Relaxed structures: P6/mmm BaAg5(0001) on P-421m AgYTe2(001)

5 cells of BaAg5(0001) on 3 of AgYTe2(001), with [1-100] along [110]; the film is strained by +3.8% and −0.1% in the plane and −1.5% along its normal. The learned potential PET-MAD placed the film on the substrate, for up to three pairs of terminations. DFT then relaxed up to 6 Å on each side of the interface, with the rest of the substrate held and the rest of the film rigid, and the same atoms of each slab alone.

The interface (105 Ag, 15 Ba, 60 Te and 30 Y atoms), relaxed in r2SCAN+rVV10:
210
Lattice="7.1244 7.1244 0 -14.2488 7.1244 0 0 0 48" pbc="T T F"
Te -9.139 5.587 6.765
Te -2.014 5.587 6.765
Te 5.11 5.587 6.765
Te -12.23 8.677 6.767
Te -5.106 8.677 6.767
Te 2.019 8.677 6.767
Y -7.126 3.567 7.625
Y -0.002 3.567 7.625
Y -7.126 10.691 7.625
Ag 0.001 0.004 8.127
Ag -3.565 3.57 8.12
Ag 3.559 3.57 8.12
Ag -7.123 7.128 8.127
Ag 0.001 7.128 8.127
Ag -3.565 10.694 8.12
Y -10.685 7.126 8.93
Y -3.561 7.126 8.93
Y 3.564 7.126 8.93
Te -1.515 2.054 9.595
Te -5.611 5.077 9.596
Te 1.514 5.077 9.596
Te -8.639 9.178 9.595
Te -1.515 9.178 9.595
Te -5.611 12.202 9.596
Te -9.245 5.682 11.462
Te -2.12 5.682 11.462
Te 5.004 5.682 11.462
Te -12.129 8.566 11.462
Te -5.004 8.566 11.462
Te 2.12 8.566 11.462
Y -7.124 3.562 11.849
Y 0 3.562 11.849
Y -7.124 10.687 11.849
Ag 0 0 12.786
Ag -3.562 3.562 12.786
Ag 3.562 3.562 12.786
Ag -7.124 7.124 12.786
Ag 0 7.124 12.786
Ag -3.562 10.687 12.786
Y -10.687 7.124 13.724
Y -3.562 7.124 13.724
Y 3.562 7.124 13.724
Te -1.442 2.12 14.11
Te -5.682 5.004 14.11
Te 1.442 5.004 14.11
Te -8.566 9.245 14.11
Te -1.442 9.245 14.11
Te -5.682 12.129 14.11
Te -9.245 5.682 16.096
Te -2.12 5.682 16.096
Te 5.004 5.682 16.096
Te -12.129 8.566 16.096
Te -5.004 8.566 16.096
Te 2.12 8.566 16.096
Y -7.124 3.562 16.483
Y 0 3.562 16.483
Y -7.124 10.687 16.483
Ag 0 0 17.42
Ag -3.562 3.562 17.42
Ag 3.562 3.562 17.42
Ag -7.124 7.124 17.42
Ag 0 7.124 17.42
Ag -3.562 10.687 17.42
Y -10.687 7.124 18.357
Y -3.562 7.124 18.357
Y 3.562 7.124 18.357
Te -1.442 2.12 18.744
Te -5.682 5.004 18.744
Te 1.442 5.004 18.744
Te -8.566 9.245 18.744
Te -1.442 9.245 18.744
Te -5.682 12.129 18.744
Te -9.245 5.682 20.73
Te -2.12 5.682 20.73
Te 5.004 5.682 20.73
Te -12.129 8.566 20.73
Te -5.004 8.566 20.73
Te 2.12 8.566 20.73
Y -7.124 3.562 21.116
Y 0 3.562 21.116
Y -7.124 10.687 21.116
Ag 0 0 22.054
Ag -3.562 3.562 22.054
Ag 3.562 3.562 22.054
Ag -7.124 7.124 22.054
Ag 0 7.124 22.054
Ag -3.562 10.687 22.054
Y -10.687 7.124 22.991
Y -3.562 7.124 22.991
Y 3.562 7.124 22.991
Te -5.664 4.989 23.298
Te -8.584 9.261 23.299
Te -1.438 2.102 23.374
Te 1.438 5.022 23.374
Te -1.409 9.252 23.423
Te -5.717 12.123 23.421
Ag -3.568 10.703 25.081
Te -2.123 5.622 25.323
Te -9.027 5.931 25.278
Te -5.211 8.326 25.28
Te -12.126 8.625 25.325
Te 4.921 5.509 25.417
Te 2.202 8.737 25.416
Y 0 3.561 25.716
Y -7.019 3.733 25.746
Y -7.226 10.517 25.745
Ag -3.315 3.56 26.935
Ag 3.31 3.561 26.947
Ag -7.117 7.127 27.011
Y -10.751 7.138 27.452
Y -3.489 7.111 27.454
Y 3.562 7.122 27.535
Ag 0.276 8.015 27.52
Ag -7.403 13.365 27.512
Te -1.97 9.748 27.601
Te -5.155 11.633 27.605
Te 1.115 5.337 27.947
Te -1.121 1.794 27.952
Te -5.566 4.964 28.207
Te -8.677 9.287 28.204
Ag -2.948 2.882 29.86
Ag -7.981 4.244 29.914
Ag 2.942 4.264 29.861
Ag -2.155 5.644 29.935
Ag -7.127 7.132 29.875
Ag -12.095 8.625 29.926
Ag 1.454 9.109 29.89
Ag -6.276 10.026 29.917
Ag -8.586 12.285 29.887
Ag -0.004 3.573 30.03
Ag -1.338 8.373 29.96
Ag -5.793 13.021 29.957
Ag -9.974 6.338 30.184
Ag -4.282 7.93 30.179
Ag 3.554 7.136 30.38
Ba -4.99 5.064 31.836
Ba -9.263 9.208 31.833
Ba -0.745 0.768 31.93
Ba 0.736 6.375 31.936
Ba -3.566 10.699 32.016
Ag 1.727 3.121 32.193
Ag -1.733 4.018 32.195
Ag -8.177 5.896 32.21
Ag -11.745 6.934 32.23
Ag -2.515 7.343 32.232
Ag -6.076 8.372 32.209
Ag -0.211 9.736 32.163
Ag -6.922 11.66 32.161
Ag 4.096 5.266 32.251
Ag 3.023 9.006 32.253
Ag -0.003 3.573 34.397
Ag -7.838 4.264 34.425
Ag -2.127 5.699 34.424
Ag -9.977 6.408 34.372
Ag -7.128 7.136 34.439
Ag 3.559 7.135 34.351
Ag -4.279 7.864 34.374
Ag -12.129 8.572 34.426
Ag -1.414 8.56 34.435
Ag 1.401 9.283 34.444
Ag -6.416 10.007 34.424
Ag -8.533 12.112 34.443
Ag -5.718 12.836 34.433
Ag -2.845 2.867 34.465
Ag 2.838 4.278 34.463
Ba -0.716 0.723 36.665
Ag 1.659 3.098 36.665
Ag -1.665 4.048 36.665
Ba -4.99 4.998 36.665
Ag 4.034 5.473 36.665
Ag -8.315 5.948 36.665
Ba 0.709 6.423 36.665
Ag -11.64 6.898 36.665
Ag -2.616 7.373 36.665
Ag -5.94 8.323 36.665
Ag 3.084 8.798 36.665
Ba -9.265 9.273 36.665
Ag -0.241 9.748 36.665
Ba -3.565 10.698 36.665
Ag -6.89 11.647 36.665
Ag -2.851 2.86 38.88
Ag -0.003 3.578 38.92
Ag -7.84 4.288 38.921
Ag 2.849 4.284 38.88
Ag -2.141 5.713 38.921
Ag -9.977 6.428 38.92
Ag -7.126 7.134 38.88
Ag 3.559 7.137 38.921
Ag -4.277 7.853 38.92
Ag -12.115 8.562 38.921
Ag -1.426 8.559 38.88
Ag 1.422 9.278 38.92
Ag -6.415 9.987 38.921
Ag -8.552 12.127 38.92
Ag -5.701 12.834 38.88
Ag 1.705 3.155 41.145
Ag -1.717 4.007 41.139
Ag 3.982 5.432 41.139
Ag -8.269 6.005 41.145
Ag -11.691 6.857 41.139
Ag -2.569 7.43 41.145
Ag -5.992 8.282 41.139
Ag 3.13 8.855 41.145
Ag -0.292 9.707 41.139
Ag -6.844 11.705 41.145
Ba -0.717 0.73 41.259
Ba -4.991 5.005 41.259
Ba 0.708 6.43 41.259
Ba -9.266 9.28 41.259
Ba -3.566 10.705 41.259

The strained slab of P6/mmm BaAg5(0001) alone (75 Ag and 15 Ba atoms), relaxed in r2SCAN+rVV10:
90
Lattice="7.1244 7.1244 0 -14.2488 7.1244 0 0 0 25.6" pbc="T T F"
Ag -2.854 2.866 7.169
Ag -0.003 3.577 7.203
Ag -7.84 4.29 7.207
Ag 2.846 4.29 7.169
Ag -2.141 5.715 7.207
Ag -9.978 6.427 7.203
Ag -7.129 7.14 7.169
Ag 3.559 7.14 7.207
Ag -4.278 7.852 7.203
Ag -12.115 8.565 7.207
Ag -1.429 8.565 7.169
Ag 1.422 9.277 7.203
Ag -6.415 9.989 7.207
Ag -8.553 12.127 7.203
Ag -5.704 12.84 7.169
Ba -0.716 0.727 9.181
Ba -4.99 5.002 9.181
Ba 0.709 6.427 9.181
Ba -9.265 9.277 9.181
Ba -3.565 10.702 9.181
Ag 1.667 3.109 9.393
Ag -1.674 4.045 9.393
Ag 4.026 5.47 9.393
Ag -8.307 5.958 9.393
Ag -11.648 6.895 9.393
Ag -2.607 7.383 9.393
Ag -5.948 8.32 9.393
Ag 3.092 8.808 9.393
Ag -0.249 9.745 9.393
Ag -6.882 11.658 9.393
Ag -2.852 2.864 11.607
Ag -0.002 3.577 11.596
Ag -7.838 4.289 11.594
Ag 2.847 4.289 11.607
Ag -2.139 5.714 11.594
Ag -9.976 6.426 11.596
Ag -7.127 7.139 11.607
Ag 3.561 7.139 11.594
Ag -4.276 7.851 11.596
Ag -12.113 8.563 11.594
Ag -1.427 8.564 11.607
Ag 1.423 9.276 11.596
Ag -6.413 9.988 11.594
Ag -8.551 12.126 11.596
Ag -5.702 12.839 11.607
Ba -0.713 0.726 13.842
Ag 1.662 3.101 13.842
Ag -1.663 4.05 13.842
Ba -4.987 5 13.842
Ag 4.037 5.475 13.842
Ag -8.312 5.95 13.842
Ba 0.712 6.425 13.842
Ag -11.637 6.9 13.842
Ag -2.613 7.375 13.842
Ag -5.937 8.325 13.842
Ag 3.087 8.8 13.842
Ba -9.262 9.275 13.842
Ag -0.238 9.75 13.842
Ba -3.563 10.7 13.842
Ag -6.887 11.65 13.842
Ag -2.848 2.862 16.058
Ag 0 3.581 16.097
Ag -7.837 4.29 16.098
Ag 2.851 4.287 16.058
Ag -2.138 5.715 16.098
Ag -9.974 6.43 16.097
Ag -7.123 7.137 16.058
Ag 3.562 7.14 16.098
Ag -4.274 7.855 16.097
Ag -12.112 8.565 16.098
Ag -1.423 8.561 16.058
Ag 1.425 9.28 16.097
Ag -6.413 9.99 16.098
Ag -8.549 12.13 16.097
Ag -5.698 12.836 16.058
Ag 1.708 3.158 18.322
Ag -1.714 4.009 18.316
Ag 3.985 5.434 18.316
Ag -8.266 6.008 18.322
Ag -11.688 6.859 18.316
Ag -2.567 7.433 18.322
Ag -5.989 8.284 18.316
Ag 3.133 8.857 18.322
Ag -0.289 9.709 18.316
Ag -6.841 11.707 18.322
Ba -0.714 0.733 18.436
Ba -4.988 5.008 18.436
Ba 0.711 6.432 18.436
Ba -9.263 9.282 18.436
Ba -3.564 10.707 18.436

The interface (105 Ag, 15 Ba, 60 Te and 30 Y atoms), relaxed in r2SCAN+rVV10:
210
Lattice="7.1244 7.1244 0 -14.2488 7.1244 0 0 0 48" pbc="T T F"
Te -9.139 5.587 6.535
Te -2.014 5.587 6.535
Te 5.11 5.587 6.535
Te -12.23 8.677 6.536
Te -5.106 8.677 6.536
Te 2.019 8.677 6.536
Y -7.126 3.567 7.394
Y -0.002 3.567 7.394
Y -7.126 10.691 7.394
Ag 0.001 0.004 7.896
Ag -3.565 3.57 7.889
Ag 3.559 3.57 7.889
Ag -7.123 7.128 7.896
Ag 0.001 7.128 7.896
Ag -3.565 10.694 7.889
Y -10.685 7.126 8.7
Y -3.561 7.126 8.7
Y 3.564 7.126 8.7
Te -1.515 2.054 9.364
Te -5.611 5.077 9.365
Te 1.514 5.077 9.365
Te -8.639 9.178 9.364
Te -1.515 9.178 9.364
Te -5.611 12.202 9.365
Te -9.245 5.682 11.231
Te -2.12 5.682 11.231
Te 5.004 5.682 11.231
Te -12.129 8.566 11.231
Te -5.004 8.566 11.231
Te 2.12 8.566 11.231
Y -7.124 3.562 11.618
Y 0 3.562 11.618
Y -7.124 10.687 11.618
Ag 0 0 12.555
Ag -3.562 3.562 12.555
Ag 3.562 3.562 12.555
Ag -7.124 7.124 12.555
Ag 0 7.124 12.555
Ag -3.562 10.687 12.555
Y -10.687 7.124 13.493
Y -3.562 7.124 13.493
Y 3.562 7.124 13.493
Te -1.442 2.12 13.879
Te -5.682 5.004 13.879
Te 1.442 5.004 13.879
Te -8.566 9.245 13.879
Te -1.442 9.245 13.879
Te -5.682 12.129 13.879
Te -9.245 5.682 15.865
Te -2.12 5.682 15.865
Te 5.004 5.682 15.865
Te -12.129 8.566 15.865
Te -5.004 8.566 15.865
Te 2.12 8.566 15.865
Y -7.124 3.562 16.252
Y 0 3.562 16.252
Y -7.124 10.687 16.252
Ag 0 0 17.189
Ag -3.562 3.562 17.189
Ag 3.562 3.562 17.189
Ag -7.124 7.124 17.189
Ag 0 7.124 17.189
Ag -3.562 10.687 17.189
Y -10.687 7.124 18.127
Y -3.562 7.124 18.127
Y 3.562 7.124 18.127
Te -1.442 2.12 18.513
Te -5.682 5.004 18.513
Te 1.442 5.004 18.513
Te -8.566 9.245 18.513
Te -1.442 9.245 18.513
Te -5.682 12.129 18.513
Te -9.245 5.682 20.499
Te -2.12 5.682 20.499
Te 5.004 5.682 20.499
Te -12.129 8.566 20.499
Te -5.004 8.566 20.499
Te 2.12 8.566 20.499
Y -7.124 3.562 20.886
Y 0 3.562 20.886
Y -7.124 10.687 20.886
Ag 0 0 21.823
Ag -3.562 3.562 21.823
Ag 3.562 3.562 21.823
Ag -7.124 7.124 21.823
Ag 0 7.124 21.823
Ag -3.562 10.687 21.823
Y -10.687 7.124 22.76
Y -3.562 7.124 22.76
Y 3.562 7.124 22.76
Te -1.451 2.109 23.125
Te -5.681 5.006 23.138
Te 1.441 5.001 23.146
Te -1.449 9.235 23.127
Te -5.672 12.136 23.134
Te -8.558 9.251 23.156
Te -2.172 5.628 25.144
Te -9.226 5.71 25.142
Te 5.05 5.714 25.14
Te 2.083 8.521 25.145
Te -12.11 8.573 25.145
Te -4.951 8.616 25.144
Y -0.033 3.529 25.473
Y -7.084 10.717 25.511
Y -0.017 10.665 25.462
Ag 0.026 0.037 26.445
Ag -7.154 7.286 26.422
Ag -10.566 10.663 26.442
Ag -3.74 3.587 26.489
Ag 0.032 6.929 26.467
Ag -3.453 10.685 26.463
Y 3.49 7.049 27.384
Y -3.597 7.076 27.389
Y -10.572 7.234 27.397
Te 1.483 4.815 27.714
Te -5.873 5.09 27.712
Te -1.345 9.126 27.736
Te -1.548 2.136 27.755
Te -8.463 9.368 27.811
Te -5.579 12.181 27.805
Ag -8.045 5.693 30.131
Ag -11.824 9.457 30.133
Ba -0.188 0.132 30.242
Ag 4.302 5.109 30.194
Ag -5.276 7.663 30.22
Ag 0.278 8.947 30.203
Ag -1.373 3.57 30.256
Ag -10.942 6.586 30.305
Ag -2.425 6.743 30.274
Ag 3.361 7.971 30.294
Ba -3.185 10.283 30.323
Ag -6.512 10.989 30.266
Ba -4.58 4.272 30.618
Ba 1.018 5.796 30.808
Ba -8.744 8.758 31.065
Ag -0.346 10.808 32.442
Ag -2.396 2.203 32.507
Ag 0.397 2.89 32.473
Ag 3.218 3.731 32.502
Ag -6.638 6.461 32.495
Ag -1.09 8.035 32.506
Ag -5.84 9.42 32.515
Ag -8.121 11.693 32.492
Ag -5.286 12.28 32.475
Ag -1.781 5.088 32.565
Ag -9.536 5.733 32.598
Ag 4.016 6.546 32.64
Ag -3.861 7.269 32.645
Ag -11.795 7.978 32.606
Ag 1.798 8.696 32.574
Ag -6.484 11.049 34.748
Ag 2.056 2.554 34.772
Ag -1.238 3.453 34.771
Ag 4.481 4.793 34.772
Ag -7.861 5.349 34.772
Ag -11.252 6.257 34.767
Ag -2.111 6.764 34.778
Ba 6.811 7.256 34.827
Ag -5.625 7.757 34.769
Ag 3.488 8.283 34.776
Ag 0.161 9.159 34.774
Ba -3.147 10.078 34.838
Ba -4.569 4.444 34.897
Ba 1.166 5.843 34.945
Ba -8.888 8.652 35.029
Ag -2.437 2.267 37.034
Ag 0.413 2.98 37.034
Ag 3.263 3.692 37.034
Ag -1.724 5.117 37.034
Ag -9.561 5.83 37.034
Ag -6.711 6.542 37.034
Ag 3.975 6.542 37.034
Ag -3.862 7.254 37.034
Ag -11.698 7.967 37.034
Ag -1.012 7.967 37.034
Ag 1.838 8.679 37.034
Ag -5.999 9.392 37.034
Ag -0.3 10.817 37.034
Ag -8.136 11.529 37.034
Ag -5.287 12.242 37.034
Ag 2.088 2.518 39.25
Ag -1.257 3.449 39.248
Ag 4.443 4.874 39.248
Ag -7.887 5.368 39.25
Ag -11.231 6.299 39.248
Ag -2.187 6.793 39.25
Ag -5.532 7.724 39.248
Ag 3.512 8.218 39.25
Ag 0.168 9.149 39.248
Ag -6.462 11.068 39.25
Ba -4.574 4.406 39.401
Ba 1.126 5.831 39.401
Ba 6.826 7.256 39.401
Ba -8.848 8.681 39.401
Ba -3.149 10.106 39.401
Ag 0.409 2.985 41.439
Ag -1.729 5.12 41.439
Ag -9.565 5.835 41.439
Ag 3.971 6.545 41.439
Ag -3.866 7.26 41.439
Ag -11.703 7.97 41.439
Ag 1.834 8.684 41.439
Ag -6.003 9.395 41.439
Ag -0.304 10.82 41.439
Ag -8.141 11.534 41.439
Ag -2.439 2.271 41.475
Ag 3.26 3.696 41.475
Ag -6.714 6.546 41.475
Ag -1.014 7.971 41.475
Ag -5.289 12.245 41.475

The strained slab of P6/mmm BaAg5(0001) alone (75 Ag and 15 Ba atoms), relaxed in r2SCAN+rVV10:
90
Lattice="7.1244 7.1244 0 -14.2488 7.1244 0 0 0 25.6" pbc="T T F"
Ba -4.666 4.393 7.179
Ba 1.05 5.713 7.162
Ba 6.818 7.246 7.198
Ba -8.786 8.79 7.167
Ba -3.057 10.116 7.177
Ag 2.199 2.483 7.293
Ag -1.446 3.359 7.282
Ag 4.31 4.889 7.291
Ag -7.919 5.559 7.292
Ag -11.21 6.294 7.296
Ag -2.195 6.817 7.292
Ag -5.533 7.703 7.293
Ag 3.475 8.213 7.296
Ag 0.19 8.943 7.286
Ag -6.28 11.128 7.284
Ag 0.395 2.958 9.477
Ag -1.749 5.097 9.51
Ag -9.558 5.835 9.544
Ag 3.963 6.536 9.536
Ag -3.865 7.248 9.528
Ag -11.696 7.964 9.539
Ag 1.825 8.667 9.545
Ag -5.984 9.403 9.518
Ag -0.301 10.813 9.466
Ag -8.126 11.541 9.475
Ag -2.456 2.235 9.563
Ag 3.258 3.688 9.555
Ag -6.691 6.539 9.552
Ag -1.036 7.965 9.554
Ag -5.275 12.265 9.561
Ag 2.057 2.51 11.757
Ag -1.242 3.444 11.753
Ba -4.573 4.395 11.779
Ag 4.463 4.864 11.756
Ag -7.889 5.334 11.755
Ba 1.12 5.826 11.769
Ag -11.226 6.301 11.774
Ag -2.201 6.767 11.762
Ba 6.821 7.251 11.78
Ag -5.528 7.728 11.764
Ag 3.495 8.195 11.773
Ba -8.851 8.672 11.771
Ag 0.159 9.164 11.757
Ba -3.157 10.103 11.779
Ag -6.489 11.056 11.753
Ag -2.44 2.261 14.009
Ag 0.41 2.973 14.009
Ag 3.26 3.685 14.009
Ag -1.727 5.11 14.009
Ag -9.564 5.823 14.009
Ag -6.714 6.535 14.009
Ag 3.973 6.535 14.009
Ag -3.864 7.248 14.009
Ag -11.701 7.96 14.009
Ag -1.015 7.96 14.009
Ag 1.835 8.672 14.009
Ag -6.002 9.385 14.009
Ag -0.302 10.81 14.009
Ag -8.139 11.522 14.009
Ag -5.289 12.235 14.009
Ag 2.085 2.512 16.225
Ag -1.26 3.443 16.224
Ag 4.44 4.867 16.224
Ag -7.889 5.361 16.225
Ag -11.234 6.292 16.224
Ag -2.19 6.786 16.225
Ag -5.534 7.717 16.224
Ag 3.51 8.211 16.225
Ag 0.165 9.142 16.224
Ag -6.465 11.061 16.225
Ba -4.576 4.4 16.377
Ba 1.123 5.824 16.377
Ba 6.823 7.249 16.377
Ba -8.851 8.674 16.377
Ba -3.151 10.099 16.377
Ag 0.406 2.978 18.414
Ag -1.731 5.114 18.414
Ag -9.568 5.828 18.414
Ag 3.968 6.539 18.414
Ag -3.868 7.253 18.414
Ag -11.705 7.963 18.414
Ag 1.831 8.678 18.414
Ag -6.006 9.388 18.414
Ag -0.306 10.813 18.414
Ag -8.143 11.527 18.414
Ag -2.442 2.264 18.45
Ag 3.258 3.689 18.45
Ag -6.716 6.539 18.45
Ag -1.017 7.964 18.45
Ag -5.292 12.239 18.45
